Relaxed structures from a DFT study of an interstitial O2 molecule in amorphous In-Ga-Zn oxide (In:Ga:Zn = 4:2:3)

They can include metastable forms and reference structures, such as a clean host or a free molecule. Learned potentials proposed many of the starting structures, and made any amorphous part.

A periodic cell (Ga16In32O98Zn24, charge -1, net moment 1 μB), relaxed in r2SCAN:
170
Lattice="12.8314 0 0 0 12.8314 0 0 0 12.8314" pbc="T T T"
Zn 0.674 1.475 0.114
O 4.756 2.638 0.092
Zn 7.222 9.301 0.194
O 0.711 12.29 0.21
In 6.739 1.735 0.294
O 6.382 5.202 0.323
O 5.433 10.21 0.309
O 12.347 4.484 0.396
O 2.19 9.395 0.353
O 9.553 12.557 0.465
Zn 4.043 8.9 0.624
O 8.66 2.715 0.714
Zn 8.104 6.008 0.867
O 5.66 0.133 1.063
O 1.951 2.293 1.123
In 1.703 4.357 1.109
O 1.938 6.498 1.066
In 3.678 1.045 1.171
O 7.566 7.779 1.326
Zn 5.246 4.078 1.439
O 11.789 7.148 1.471
In 10.332 1.622 1.552
Zn 11.471 9.142 1.624
In 1.635 10.947 1.605
O 7.725 10.531 1.8
In 5.712 11.177 2.237
O 3.507 11.703 2.194
O 6.537 2.7 2.284
O 9.046 5.065 2.272
In 11.29 5.065 2.282
O 4.567 7.913 2.299
O 3.531 4.434 2.39
Zn 3.495 6.353 2.363
In 9.359 11.644 2.378
O 11.237 12.701 2.393
O 0.407 9.429 2.613
Ga 8.247 3.317 2.723
In 0.79 7.326 2.742
Zn 8.42 8.838 2.75
O 11.144 3.063 2.853
Zn 6.317 7.322 2.892
O 0.543 5.161 3.013
O 10.154 9.69 2.977
O 6.116 5.237 3.057
O 3.917 1.486 3.298
O 8.909 1.571 3.332
O 1.116 11.933 3.466
Zn 5.864 1.437 3.632
O 5.987 9.649 3.762
Ga 12.305 12.655 3.83
Zn 3.551 3.256 4.045
O 10.839 6.207 4.032
O 2.582 7.226 4.022
O 7.941 7.354 3.997
O 5.673 4.543 4.101
O 5.593 12.349 4.098
Ga 9.038 5.883 4.177
In 3.341 12.39 4.206
In 4.23 8.604 4.306
O 1.684 2.825 4.446
O 8.627 11.755 4.35
O 8.721 4.043 4.483
Ga 0.696 4.335 4.626
In 0.605 10.086 4.666
O 2.903 10.204 4.837
In 10.517 2.686 4.856
O 0.148 7.912 4.902
Zn 9.96 10.18 4.999
O 11.636 11.297 4.99
Ga 8.267 0.645 5.111
O 12.314 1.164 5.091
O 5.443 7.173 5.207
O 6.89 2.002 5.281
In 6.742 10.888 5.312
O 11.979 3.989 5.56
Ga 1.194 1.608 5.725
O 2.158 0.078 5.861
Zn 5.088 5.363 5.881
In 11.274 7.037 5.904
O 9.79 1.113 6.047
O 4.207 3.458 5.972
In 1.765 7.185 6.049
Zn 7.72 3.618 6.103
O 1.545 5.152 6.091
O 9.178 6.587 6.15
O 8.261 9.484 6.068
In 7.242 7.544 6.222
Zn 11.221 12.676 6.44
O 7.355 12.538 6.545
O 11.029 9.032 6.596
O 5.134 10.452 6.583
Zn 5.535 2.021 6.716
Ga 3.298 10.041 6.689
O 1.008 10.272 6.746
O 6.869 5.228 6.761
O 3.372 8.192 6.865
O 9.477 3.563 7.07
O 4.421 0.65 7.419
O 1.225 2.47 7.385
In 2.835 4.043 7.507
In 12.476 3.989 7.576
Zn 1.633 12.069 7.59
Zn 9.418 5.423 7.657
O 11.423 5.855 7.732
Ga 12.556 9.347 7.689
Zn 9.441 9.498 7.676
O 4.295 5.58 7.759
O 0.587 7.733 7.807
O 10.053 11.549 7.828
O 12.532 12.716 7.93
Ga 8.357 12.244 8.042
O 6.142 7.855 8.226
Ga 4.345 7.353 8.289
O 3.153 10.939 8.277
In 5.245 11.67 8.316
O 6.409 2.713 8.436
In 6.29 4.792 8.748
In 9.573 2.529 8.793
O 1.251 4.819 8.846
O 7.22 11.046 8.808
O 11.701 2.505 8.854
Ga 3.722 1.294 8.998
O 8.377 0.888 9.148
Ga 0.295 1.304 9.224
Ga 11.455 11.734 9.22
O 2.058 0.486 9.259
O 8.363 5.159 9.252
In 0.026 6.49 9.327
O 8.965 8.565 9.274
O 11.79 9.897 9.263
O 3.521 3.066 9.423
O 3.313 7.703 9.765
In 6.907 9.201 9.817
O 5.136 0.487 9.924
Ga 6.762 1.513 9.946
Zn 3.24 9.636 9.881
O 5.066 10.374 10.221
Zn 1.873 3.758 10.374
O 5.25 5.226 10.479
In 8.908 6.668 10.525
O 1.572 10.269 10.519
O 12.537 12.714 10.48
O 11.77 5.227 10.575
O 10.217 11.647 10.689
O 9.806 2.841 10.819
O 0.718 2.328 10.886
In 10.191 9.542 10.881
In 1.742 12.191 11.094
O 6.98 2.898 11.226
O 0.655 7.387 11.227
O 7.077 7.518 11.175
In 11.735 3.303 11.391
Zn 4.467 3.697 11.35
O 10.511 7.62 11.402
O 7.027 0.259 11.548
O 8.155 10.05 11.529
In 2.62 6.772 11.674
Zn 8.524 11.971 11.686
Ga 5.823 6.349 11.832
In 5.25 11.877 11.784
Ga 8.55 3.65 11.863
O 2.628 4.663 11.891
Zn 0.66 9.316 11.898
O 9.134 5.338 12.179
O 3.389 12.756 12.178
In 11.904 6.41 12.333
O 4.405 7.305 12.431
In 11.485 12.205 12.395
O 11.703 9.988 12.637
O 11.615 1.583 12.739

A periodic cell (Ga16In32O98Zn24, charge -1, net moment 1 μB), relaxed in HSE06:
170
Lattice="12.8314 0 0 0 12.8314 0 0 0 12.8314" pbc="T T T"
O 4.762 2.644 0.06
Zn 7.221 9.318 0.202
In 6.739 1.753 0.277
O 6.362 5.24 0.323
O 5.431 10.233 0.313
O 0.686 12.248 0.267
O 12.351 4.486 0.424
O 2.188 9.379 0.381
Zn 0.576 1.358 0.541
O 9.577 12.529 0.471
Zn 4.053 8.9 0.616
O 8.667 2.702 0.695
Zn 8.095 5.992 0.86
O 5.672 0.16 1.08
O 1.974 2.312 1.141
In 1.707 4.373 1.091
O 1.918 6.496 1.065
In 3.708 1.066 1.165
O 7.595 7.785 1.317
Zn 5.238 4.087 1.415
O 11.781 7.133 1.456
In 10.283 1.597 1.568
Zn 11.484 9.132 1.617
In 1.655 10.912 1.633
O 7.722 10.538 1.808
In 5.718 11.19 2.236
O 3.508 11.695 2.21
O 6.543 2.731 2.267
O 9.04 5.057 2.276
In 11.284 5.061 2.296
O 4.573 7.907 2.297
O 3.516 4.443 2.365
Zn 3.472 6.365 2.358
In 9.364 11.627 2.379
O 11.22 12.717 2.433
O 0.408 9.405 2.629
Ga 8.252 3.319 2.728
In 0.78 7.314 2.745
Zn 8.441 8.83 2.744
O 11.114 3.056 2.844
Zn 6.335 7.352 2.869
O 0.526 5.166 3.016
O 10.162 9.694 2.966
O 6.053 5.27 3.054
O 3.928 1.477 3.285
O 8.876 1.568 3.308
O 1.101 11.904 3.467
Zn 5.878 1.443 3.61
O 5.971 9.664 3.762
Ga 12.298 12.628 3.856
Zn 3.537 3.247 4.019
O 10.83 6.198 4.041
O 2.568 7.25 4.015
O 7.943 7.352 3.995
O 5.686 4.575 4.086
O 5.598 12.35 4.091
Ga 9.033 5.881 4.189
In 3.364 12.383 4.203
In 4.233 8.596 4.289
O 8.625 11.755 4.335
O 1.674 2.824 4.421
O 8.733 4.038 4.487
Ga 0.706 4.34 4.623
In 0.608 10.069 4.672
In 10.535 2.692 4.847
O 2.917 10.191 4.839
O 0.136 7.9 4.917
Zn 9.954 10.186 5
O 11.638 11.28 5.009
Ga 8.272 0.645 5.1
O 12.338 1.148 5.098
O 5.438 7.19 5.228
O 6.886 1.994 5.279
In 6.74 10.892 5.308
O 11.992 3.98 5.555
Ga 1.216 1.608 5.709
O 2.186 0.082 5.842
Zn 5.1 5.37 5.9
In 11.262 7.025 5.912
O 9.809 1.122 5.994
O 4.205 3.476 5.957
Zn 7.724 3.609 6.106
O 1.574 5.168 6.057
In 1.756 7.195 6.05
O 8.25 9.483 6.066
O 9.168 6.585 6.152
In 7.238 7.55 6.222
O 7.387 12.53 6.529
Zn 11.232 12.692 6.455
O 11.016 9.013 6.597
O 5.148 10.474 6.588
Zn 5.519 2.031 6.714
Ga 3.331 10.027 6.678
O 0.997 10.257 6.734
O 6.871 5.222 6.776
O 3.359 8.184 6.872
O 9.44 3.547 7.105
O 4.428 0.648 7.44
O 1.261 2.488 7.351
In 2.842 4.057 7.486
In 12.491 3.978 7.562
Zn 1.644 12.058 7.577
Zn 9.409 5.409 7.66
O 11.422 5.833 7.725
Ga 12.546 9.337 7.675
Zn 9.434 9.503 7.673
O 4.298 5.583 7.773
O 0.565 7.721 7.808
O 10.051 11.566 7.839
O 12.549 12.684 7.943
Ga 8.353 12.251 8.046
O 6.132 7.885 8.22
Ga 4.345 7.355 8.292
O 3.155 10.925 8.256
In 5.231 11.674 8.326
O 6.377 2.714 8.447
O 11.69 2.436 8.704
In 9.609 2.508 8.808
O 1.25 4.843 8.791
In 6.301 4.782 8.753
O 7.205 11.068 8.81
Ga 3.713 1.301 9.004
O 8.371 0.904 9.139
Ga 0.285 1.3 9.207
Ga 11.464 11.721 9.225
O 2.057 0.484 9.263
O 8.35 5.197 9.261
In 0.013 6.479 9.32
O 8.949 8.585 9.277
O 11.794 9.892 9.252
O 3.506 3.072 9.414
O 3.319 7.724 9.767
In 6.902 9.219 9.809
O 5.127 0.502 9.939
Ga 6.757 1.516 9.942
Zn 3.228 9.658 9.882
O 5.067 10.397 10.224
Zn 1.839 3.778 10.329
O 5.267 5.216 10.476
In 8.871 6.688 10.538
O 12.524 12.716 10.496
O 11.871 5.189 10.611
O 1.608 10.345 10.579
O 10.22 11.626 10.686
O 0.682 2.352 10.776
O 9.895 2.857 10.818
In 10.191 9.526 10.871
In 1.72 12.272 11.133
O 7.041 2.88 11.22
O 0.658 7.397 11.218
O 7.051 7.538 11.166
Zn 4.415 3.704 11.319
O 10.539 7.592 11.328
In 11.8 3.281 11.477
O 8.168 10.036 11.531
O 7.018 0.246 11.559
In 2.608 6.778 11.657
Zn 8.52 11.957 11.695
Ga 8.605 3.635 11.846
Ga 5.807 6.358 11.82
In 5.238 11.889 11.783
O 2.595 4.676 11.863
Zn 0.68 9.33 11.894
O 9.127 5.339 12.165
O 3.385 12.76 12.21
In 11.915 6.411 12.324
O 4.383 7.305 12.414
In 11.48 12.181 12.374
O 11.695 9.976 12.624
O 11.633 1.561 12.809

A periodic cell (Ga16In32O96Zn24), relaxed in r2SCAN:
168
Lattice="12.8314 0 0 0 12.8314 0 0 0 12.8314" pbc="T T T"
O 4.786 2.639 0.12
Zn 0.675 1.507 0.192
Zn 7.282 9.391 0.19
O 0.756 12.328 0.223
In 6.741 1.75 0.318
O 2.203 9.437 0.334
O 5.469 10.299 0.314
O 12.369 4.506 0.386
O 6.251 5.399 0.496
O 9.571 12.552 0.455
Zn 4.056 8.969 0.59
O 8.618 2.707 0.723
Zn 8.086 6.004 0.886
O 2.01 2.322 1.125
In 1.736 4.375 1.111
O 1.987 6.495 1.054
In 3.721 1.029 1.215
O 7.678 7.839 1.263
O 5.833 0.37 1.527
In 10.312 1.607 1.545
Zn 5.22 4.11 1.462
O 11.823 7.164 1.469
Zn 11.545 9.173 1.591
In 1.666 10.963 1.613
O 7.747 10.508 1.848
O 3.547 11.729 2.18
O 9.058 5.064 2.27
In 11.31 5.056 2.271
O 4.563 7.939 2.25
In 5.745 11.191 2.271
Zn 3.531 6.368 2.367
In 9.36 11.661 2.388
O 11.241 12.705 2.402
O 6.493 3.012 2.463
O 3.595 4.464 2.476
O 0.455 9.43 2.607
In 0.806 7.321 2.731
Zn 8.646 8.749 2.678
Ga 8.279 3.325 2.757
Zn 6.371 7.65 2.79
O 11.107 3.056 2.851
O 0.566 5.144 2.996
O 10.244 9.72 2.97
O 3.919 1.455 3.339
O 8.852 1.526 3.278
Zn 5.909 1.358 3.485
O 1.133 11.941 3.461
O 5.979 9.565 3.763
Ga 12.317 12.651 3.832
O 7.936 7.304 3.912
Zn 3.527 3.206 4.031
O 10.858 6.219 4.001
O 2.58 7.203 4.004
Ga 9.065 5.861 4.165
O 5.585 12.276 4.173
In 3.366 12.368 4.231
In 4.219 8.536 4.333
O 1.67 2.796 4.434
O 8.641 11.723 4.372
O 8.771 4.024 4.501
Ga 0.715 4.324 4.616
In 0.621 10.082 4.657
O 2.909 10.181 4.808
In 10.55 2.672 4.873
O 0.155 7.904 4.888
O 5.464 6.972 5.037
Zn 9.989 10.18 5.005
O 11.663 11.294 5
Ga 8.256 0.621 5.105
O 12.314 1.159 5.103
O 6.901 1.982 5.237
In 6.768 10.832 5.313
O 11.994 4.004 5.554
Ga 1.203 1.583 5.725
Zn 5.088 5.284 5.843
O 2.147 0.045 5.867
O 4.275 3.51 5.873
In 11.286 7.023 5.885
O 9.788 1.094 6.025
In 1.755 7.169 6.038
O 8.261 9.415 6.044
Zn 7.76 3.563 6.111
O 1.579 5.133 6.079
O 9.188 6.55 6.11
In 7.233 7.463 6.155
Zn 11.227 12.666 6.448
O 11.036 9.019 6.585
O 5.14 10.379 6.554
O 7.35 12.518 6.56
Zn 5.582 1.979 6.667
O 6.87 5.177 6.702
Ga 3.283 10.02 6.66
O 1.034 10.24 6.741
O 3.431 8.153 6.759
O 9.508 3.53 7.083
O 4.416 0.661 7.365
O 1.274 2.475 7.366
In 2.861 4.032 7.487
In 12.505 3.975 7.569
Zn 9.453 5.401 7.64
Zn 1.63 12.052 7.602
O 11.446 5.846 7.715
Ga 12.562 9.332 7.681
Zn 9.435 9.465 7.654
O 4.334 5.542 7.755
O 0.607 7.724 7.796
O 10.065 11.534 7.826
O 12.546 12.708 7.942
Ga 8.371 12.226 8.05
Ga 4.356 7.328 8.242
O 6.16 7.8 8.156
O 3.172 10.937 8.237
In 5.267 11.656 8.225
O 6.424 2.704 8.414
In 6.31 4.794 8.732
In 9.605 2.489 8.8
O 1.269 4.805 8.846
O 7.221 11.021 8.789
O 11.733 2.493 8.85
Ga 3.737 1.286 8.959
O 8.381 0.859 9.187
O 8.377 5.165 9.219
Ga 11.479 11.719 9.227
O 2.084 0.485 9.278
Ga 0.31 1.288 9.259
In 0.052 6.477 9.314
O 8.996 8.546 9.266
O 11.814 9.881 9.265
O 3.557 3.057 9.402
O 3.264 7.674 9.667
In 6.927 9.16 9.769
Zn 3.223 9.602 9.817
O 5.167 0.441 9.852
Ga 6.755 1.514 9.925
O 5.067 10.294 10.139
Zn 1.919 3.743 10.366
O 5.325 5.209 10.519
In 8.924 6.649 10.525
O 1.618 10.317 10.511
O 12.569 12.703 10.495
O 11.745 5.261 10.575
O 10.235 11.653 10.683
O 9.846 2.82 10.822
O 0.742 2.337 10.896
In 10.191 9.542 10.875
O 7.095 7.517 11.143
In 1.797 12.225 11.137
O 6.989 2.868 11.225
O 0.667 7.406 11.21
In 11.769 3.325 11.394
Zn 4.498 3.703 11.371
O 10.454 7.637 11.495
O 8.149 10.086 11.481
O 6.959 0.225 11.632
In 2.631 6.781 11.648
In 5.254 11.789 11.624
Zn 8.535 12.007 11.666
Ga 8.571 3.607 11.846
Ga 5.816 6.407 11.844
O 2.67 4.672 11.881
Zn 0.69 9.347 11.865
O 9.046 5.312 12.174
O 3.5 12.755 12.204
In 11.925 6.446 12.329
O 4.408 7.463 12.281
In 11.514 12.218 12.39
O 11.744 10.012 12.616
O 11.631 1.602 12.755

A periodic cell (Ga16In32O98Zn24, charge -2), relaxed in r2SCAN:
170
Lattice="12.8314 0 0 0 12.8314 0 0 0 12.8314" pbc="T T T"
O 11.617 1.542 0.04
O 4.764 2.675 0.058
Zn 7.206 9.298 0.207
In 6.756 1.75 0.258
O 6.511 5.179 0.311
O 5.415 10.199 0.297
O 0.634 12.216 0.294
O 12.355 4.447 0.449
O 2.211 9.309 0.399
O 9.533 12.549 0.466
Zn 4.087 8.841 0.63
O 8.658 2.783 0.717
Zn 0.504 1.287 0.751
Zn 8.215 6.07 0.825
O 5.626 0.131 0.992
O 1.917 6.513 1.048
In 1.693 4.368 1.081
In 3.7 1.117 1.157
O 1.928 2.29 1.169
O 7.56 7.782 1.331
O 11.741 7.127 1.413
Zn 5.293 4.11 1.456
In 10.23 1.665 1.634
Zn 11.373 9.096 1.642
In 1.658 10.883 1.615
O 7.686 10.597 1.744
O 6.519 2.582 2.238
In 5.691 11.215 2.219
O 3.512 11.647 2.215
O 3.509 4.446 2.287
O 9.083 5.106 2.265
In 11.295 5.056 2.316
O 4.666 7.833 2.293
Zn 3.476 6.349 2.355
In 9.371 11.61 2.36
O 11.214 12.746 2.429
O 0.336 9.431 2.596
In 0.779 7.342 2.709
Ga 8.083 3.463 2.781
Zn 6.337 6.954 2.793
O 11.222 3.05 2.894
Zn 8.111 8.947 2.873
O 0.548 5.193 3.019
O 10.037 9.646 2.974
O 6.297 4.989 3.063
O 3.902 1.486 3.284
O 8.877 1.69 3.371
O 1.109 11.928 3.455
Zn 5.844 1.455 3.671
O 6.079 9.683 3.742
Ga 12.301 12.666 3.857
Zn 3.668 3.324 4.022
O 10.847 6.253 4.042
O 2.587 7.3 3.97
O 7.856 7.342 4.007
O 5.574 12.357 4.1
O 5.568 4.339 4.179
Ga 9.042 5.952 4.174
In 4.316 8.601 4.239
In 3.335 12.395 4.195
O 8.616 11.789 4.313
O 1.766 2.859 4.458
O 8.73 4.118 4.494
Ga 0.739 4.345 4.62
In 0.608 10.083 4.654
O 2.952 10.184 4.826
In 10.506 2.747 4.884
O 0.15 7.922 4.891
Zn 9.96 10.164 4.972
O 11.632 11.295 4.984
Ga 8.294 0.674 5.094
O 12.366 1.18 5.105
O 6.886 1.984 5.299
O 5.399 7.164 5.252
In 6.749 10.938 5.321
O 12.012 4.036 5.565
Ga 1.246 1.637 5.722
Zn 5.124 5.311 5.841
O 2.187 0.088 5.862
In 11.293 7.041 5.938
O 9.832 1.109 6.002
Zn 7.642 3.648 6.035
O 1.62 5.184 6.041
In 1.784 7.213 6.019
O 8.249 9.506 6.045
O 4.207 3.394 6.075
O 9.177 6.651 6.141
In 7.212 7.565 6.216
Zn 11.245 12.7 6.447
O 7.397 12.557 6.546
O 11.013 9.056 6.573
O 5.175 10.449 6.603
Zn 5.53 2.005 6.745
Ga 3.35 10.023 6.671
O 1.013 10.276 6.72
O 6.899 5.265 6.801
O 3.351 8.19 6.913
O 9.414 3.541 7.021
O 1.221 2.473 7.404
O 4.436 0.618 7.463
In 2.841 4.081 7.518
In 12.469 4.023 7.591
Zn 9.328 5.4 7.572
Zn 9.422 9.533 7.647
Zn 1.663 12.055 7.584
Ga 12.546 9.37 7.654
O 4.333 5.589 7.775
O 11.346 5.847 7.771
O 0.5 7.715 7.755
O 10.059 11.567 7.835
O 12.558 12.692 7.925
Ga 8.373 12.285 8.061
O 6.139 7.896 8.23
Ga 4.35 7.359 8.306
O 3.159 10.904 8.267
In 5.244 11.665 8.354
O 6.379 2.694 8.465
O 11.642 2.463 8.7
In 9.548 2.631 8.828
In 6.267 4.764 8.755
O 1.248 4.92 8.767
O 7.235 11.087 8.844
Ga 3.711 1.309 9.016
O 8.396 0.936 9.15
Ga 0.302 1.351 9.112
O 2.059 0.465 9.232
O 8.938 8.582 9.231
O 11.825 9.921 9.245
Ga 11.454 11.752 9.223
O 8.387 5.058 9.251
O 3.483 3.08 9.442
In 12.747 6.554 9.352
O 3.344 7.747 9.798
In 6.908 9.21 9.822
Zn 3.209 9.679 9.907
O 5.114 0.52 9.98
Ga 6.775 1.513 9.964
O 5.07 10.395 10.236
Zn 1.762 3.852 10.318
In 8.926 6.659 10.419
O 5.25 5.196 10.495
O 12.476 12.756 10.494
O 12.009 5.077 10.621
O 1.602 10.372 10.632
O 0.72 2.325 10.719
O 10.193 11.601 10.678
In 10.237 9.486 10.84
O 9.887 2.854 10.86
O 10.764 7.499 10.946
O 7.107 7.467 11.125
In 1.66 12.34 11.136
O 7.067 2.9 11.223
O 0.674 7.403 11.235
Zn 4.356 3.687 11.313
O 7.042 0.238 11.541
In 11.824 3.187 11.495
O 8.203 9.97 11.544
In 2.63 6.786 11.673
Zn 8.502 11.906 11.691
Ga 5.87 6.3 11.837
In 5.205 11.907 11.801
Ga 8.616 3.694 11.878
O 2.574 4.67 11.859
Zn 0.674 9.312 11.916
O 9.254 5.407 12.136
O 3.33 12.771 12.23
In 11.903 6.345 12.302
In 11.435 12.186 12.375
O 4.439 7.229 12.457
O 11.641 9.917 12.616

A periodic cell (Ga16In32O98Zn24, charge -2), relaxed in HSE06:
170
Lattice="12.8314 0 0 0 12.8314 0 0 0 12.8314" pbc="T T T"
O 11.607 1.572 0.02
O 4.78 2.68 0.062
Zn 7.209 9.294 0.206
In 6.751 1.743 0.256
O 5.414 10.211 0.304
O 0.651 12.244 0.299
O 12.357 4.489 0.425
O 6.405 5.286 0.383
O 2.184 9.338 0.417
O 9.561 12.537 0.474
O 8.655 2.71 0.64
Zn 4.063 8.87 0.635
Zn 0.502 1.327 0.707
Zn 8.196 6.022 0.83
O 5.618 0.138 0.999
O 1.902 6.516 1.039
In 3.705 1.133 1.141
O 1.942 2.316 1.122
In 1.701 4.384 1.069
O 7.608 7.778 1.33
O 11.763 7.128 1.441
Zn 5.291 4.1 1.48
In 10.22 1.67 1.612
Zn 11.385 9.101 1.648
In 1.641 10.894 1.633
O 7.683 10.605 1.751
O 6.543 2.578 2.238
In 5.695 11.219 2.215
O 3.506 11.623 2.226
O 3.502 4.458 2.282
O 9.072 5.061 2.276
In 11.291 5.066 2.315
Zn 3.459 6.363 2.346
O 4.679 7.823 2.286
In 9.37 11.605 2.358
O 11.191 12.763 2.446
O 0.342 9.421 2.621
Zn 6.359 6.926 2.731
In 0.778 7.341 2.715
O 11.232 3.056 2.846
Ga 8.067 3.468 2.847
Zn 8.116 8.937 2.872
O 0.541 5.198 3.015
O 10.032 9.656 2.974
O 6.316 4.962 3.106
O 3.905 1.475 3.262
O 8.903 1.721 3.376
O 1.094 11.904 3.464
Zn 5.847 1.447 3.665
O 6.075 9.694 3.743
Ga 12.289 12.643 3.856
Zn 3.661 3.315 4.006
O 10.835 6.239 4.046
O 2.584 7.31 3.962
O 7.844 7.319 4.011
O 5.57 12.351 4.095
O 5.561 4.341 4.173
Ga 9.035 5.943 4.205
In 4.334 8.589 4.223
In 3.349 12.38 4.183
O 8.61 11.81 4.299
O 1.761 2.861 4.43
O 8.755 4.113 4.533
Ga 0.745 4.347 4.609
In 0.606 10.072 4.664
In 10.53 2.722 4.819
O 2.966 10.163 4.827
O 0.151 7.909 4.905
Zn 9.951 10.166 4.973
O 11.624 11.284 4.99
Ga 8.306 0.679 5.107
O 12.381 1.158 5.094
O 6.898 1.981 5.302
O 5.388 7.184 5.292
In 6.753 10.939 5.315
O 12.02 3.993 5.535
Ga 1.262 1.632 5.692
O 2.208 0.088 5.837
Zn 5.136 5.308 5.843
In 11.29 7.029 5.928
O 9.85 1.136 5.998
O 1.614 5.191 6.034
In 1.791 7.215 6.008
O 8.253 9.499 6.043
O 4.197 3.394 6.063
Zn 7.679 3.636 6.085
O 9.18 6.644 6.159
In 7.213 7.552 6.215
O 7.425 12.542 6.536
Zn 11.256 12.702 6.454
O 11.02 9.024 6.589
O 5.19 10.465 6.603
Zn 5.52 2.018 6.742
Ga 3.383 10.01 6.658
O 0.988 10.268 6.715
O 6.891 5.261 6.797
O 3.342 8.185 6.917
O 9.413 3.557 7.087
O 1.259 2.482 7.356
O 4.444 0.616 7.471
In 12.487 3.977 7.547
In 2.848 4.071 7.499
Zn 9.369 5.415 7.627
Zn 1.664 12.049 7.561
O 11.407 5.821 7.729
Ga 12.548 9.347 7.665
Zn 9.43 9.498 7.654
O 4.329 5.576 7.784
O 0.537 7.713 7.772
O 10.062 11.564 7.845
O 12.564 12.665 7.94
Ga 8.367 12.248 8.061
O 6.131 7.905 8.237
O 3.158 10.898 8.24
Ga 4.351 7.348 8.296
In 5.231 11.661 8.355
O 6.378 2.712 8.457
O 11.675 2.412 8.637
In 9.605 2.514 8.78
In 6.286 4.781 8.756
O 1.25 4.856 8.766
O 7.211 11.072 8.824
Ga 3.713 1.3 9.017
O 8.376 0.908 9.139
Ga 0.291 1.31 9.155
Ga 11.466 11.72 9.229
O 2.058 0.473 9.253
O 8.344 5.192 9.254
In 0.003 6.488 9.308
O 8.95 8.595 9.269
O 11.816 9.894 9.256
O 3.5 3.07 9.438
O 3.32 7.729 9.773
In 6.902 9.221 9.82
Ga 6.76 1.515 9.945
Zn 3.212 9.664 9.882
O 5.117 0.515 9.971
O 5.061 10.409 10.232
Zn 1.815 3.794 10.315
O 5.283 5.215 10.504
In 8.875 6.692 10.507
O 12.503 12.733 10.5
O 11.927 5.164 10.612
O 1.622 10.37 10.633
O 0.668 2.354 10.721
O 10.213 11.618 10.688
O 9.92 2.863 10.785
In 10.201 9.521 10.875
In 1.683 12.316 11.148
O 7.048 2.888 11.202
O 0.656 7.414 11.206
O 7.062 7.532 11.17
Zn 4.394 3.709 11.319
O 10.574 7.574 11.261
O 7.027 0.239 11.545
In 11.812 3.259 11.497
O 8.174 10.014 11.539
In 2.606 6.788 11.65
Zn 8.509 11.933 11.711
Ga 8.624 3.626 11.82
O 2.576 4.686 11.844
Ga 5.827 6.351 11.848
In 5.212 11.903 11.803
Zn 0.669 9.333 11.916
O 9.163 5.338 12.128
O 3.347 12.782 12.222
In 11.924 6.401 12.312
O 4.386 7.292 12.412
In 11.455 12.2 12.381
O 11.664 9.968 12.641
